Relaxed structures from a DFT study of the reaction TiCl4 → TiCl3* + Cl* (dissociative adsorption) on bare Mo(110)

They can include metastable forms and reference structures, such as a clean host or a free molecule. Learned potentials proposed many of the starting structures, and made any amorphous part.

A slab (Cl4Mo64Ti), relaxed in r2SCAN+rVV10 with the first 32 atoms held:
69
Lattice="10.8912 0 0 -3.6304 10.2683 0 0 0 22.5" pbc="T T F"
Mo 0.908 1.284 6
Mo 3.63 1.284 6
Mo 6.353 1.284 6
Mo 9.076 1.284 6
Mo 0 3.851 6
Mo 2.723 3.851 6
Mo 5.446 3.851 6
Mo 8.168 3.851 6
Mo -0.908 6.418 6
Mo 1.815 6.418 6
Mo 4.538 6.418 6
Mo 7.261 6.418 6
Mo -1.815 8.985 6
Mo 0.908 8.985 6
Mo 3.63 8.985 6
Mo 6.353 8.985 6
Mo 0 0 8.223
Mo 2.723 0 8.223
Mo 5.446 0 8.223
Mo 8.168 0 8.223
Mo -0.908 2.567 8.223
Mo 1.815 2.567 8.223
Mo 4.538 2.567 8.223
Mo 7.261 2.567 8.223
Mo -1.815 5.134 8.223
Mo 0.908 5.134 8.223
Mo 3.63 5.134 8.223
Mo 6.353 5.134 8.223
Mo -2.723 7.701 8.223
Mo 0 7.701 8.223
Mo 2.723 7.701 8.223
Mo 5.446 7.701 8.223
Mo 0.896 1.277 10.435
Mo 6.374 1.284 10.431
Mo 9.075 1.308 10.439
Mo 4.54 6.429 10.443
Mo -1.819 8.988 10.44
Mo 0.894 8.969 10.425
Mo 3.627 1.295 10.47
Mo 0.01 3.847 10.465
Mo 2.732 3.847 10.466
Mo 5.45 3.847 10.48
Mo 8.163 3.858 10.451
Mo -0.916 6.413 10.465
Mo 1.826 6.411 10.467
Mo 7.245 6.423 10.461
Mo 3.62 8.968 10.46
Mo 6.347 8.983 10.451
Mo 0.048 0.002 12.572
Mo 2.652 0.016 12.569
Mo 8.186 0.058 12.605
Mo 4.603 2.486 12.64
Mo -0.87 2.585 12.557
Mo 1.805 2.603 12.633
Mo 3.602 5.131 12.623
Mo 9.07 5.138 12.579
Mo 0.848 5.161 12.577
Mo 6.347 5.163 12.574
Mo 2.76 7.632 12.61
Mo -2.721 7.716 12.583
Mo -0.034 7.711 12.569
Mo 5.483 7.715 12.63
Mo 1.748 10.239 12.596
Mo 7.249 2.565 12.718
Cl 3.29 3.45 14.55
Ti 6.782 0.548 14.693
Cl 1.765 8.756 14.749
Cl 5.154 9.399 14.913
Cl 7.146 2.754 15.305

A slab (Cl4Mo64Ti), relaxed in r2SCAN+rVV10 with the first 32 atoms held:
69
Lattice="10.8912 0 0 -3.6304 10.2683 0 0 0 22.5" pbc="T T F"
Mo 0.908 1.284 6
Mo 3.63 1.284 6
Mo 6.353 1.284 6
Mo 9.076 1.284 6
Mo 0 3.851 6
Mo 2.723 3.851 6
Mo 5.446 3.851 6
Mo 8.168 3.851 6
Mo -0.908 6.418 6
Mo 1.815 6.418 6
Mo 4.538 6.418 6
Mo 7.261 6.418 6
Mo -1.815 8.985 6
Mo 0.908 8.985 6
Mo 3.63 8.985 6
Mo 6.353 8.985 6
Mo 0 0 8.223
Mo 2.723 0 8.223
Mo 5.446 0 8.223
Mo 8.168 0 8.223
Mo -0.908 2.567 8.223
Mo 1.815 2.567 8.223
Mo 4.538 2.567 8.223
Mo 7.261 2.567 8.223
Mo -1.815 5.134 8.223
Mo 0.908 5.134 8.223
Mo 3.63 5.134 8.223
Mo 6.353 5.134 8.223
Mo -2.723 7.701 8.223
Mo 0 7.701 8.223
Mo 2.723 7.701 8.223
Mo 5.446 7.701 8.223
Mo 6.369 1.315 10.443
Mo 2.723 3.85 10.447
Mo 8.183 3.841 10.431
Mo -0.931 6.394 10.443
Mo 0.917 8.979 10.414
Mo 6.355 8.985 10.447
Mo 0.92 1.275 10.456
Mo 3.643 1.284 10.465
Mo 9.078 1.283 10.456
Mo 0.001 3.849 10.455
Mo 5.45 3.85 10.466
Mo 1.81 6.422 10.458
Mo 4.525 6.427 10.451
Mo 7.263 6.413 10.467
Mo -1.812 8.974 10.465
Mo 3.625 8.988 10.457
Mo 0.013 0.007 12.585
Mo 7.284 2.538 12.593
Mo 1.812 2.553 12.584
Mo 4.479 2.62 12.617
Mo 9.966 2.579 12.589
Mo -1.781 5.121 12.593
Mo 0.983 5.076 12.582
Mo 3.64 5.139 12.581
Mo 6.337 5.145 12.562
Mo 0.015 7.683 12.607
Mo 5.445 7.69 12.581
Mo 8.1 7.739 12.617
Mo 4.619 10.216 12.582
Mo 1.84 10.262 12.607
Mo 2.693 7.722 12.749
Mo -0.901 10.263 12.692
Cl 5.817 1.691 14.527
Cl -1.465 6.784 14.526
Ti 0.95 8.963 14.672
Cl 2.727 0 15.26
Cl 2.784 7.667 15.326
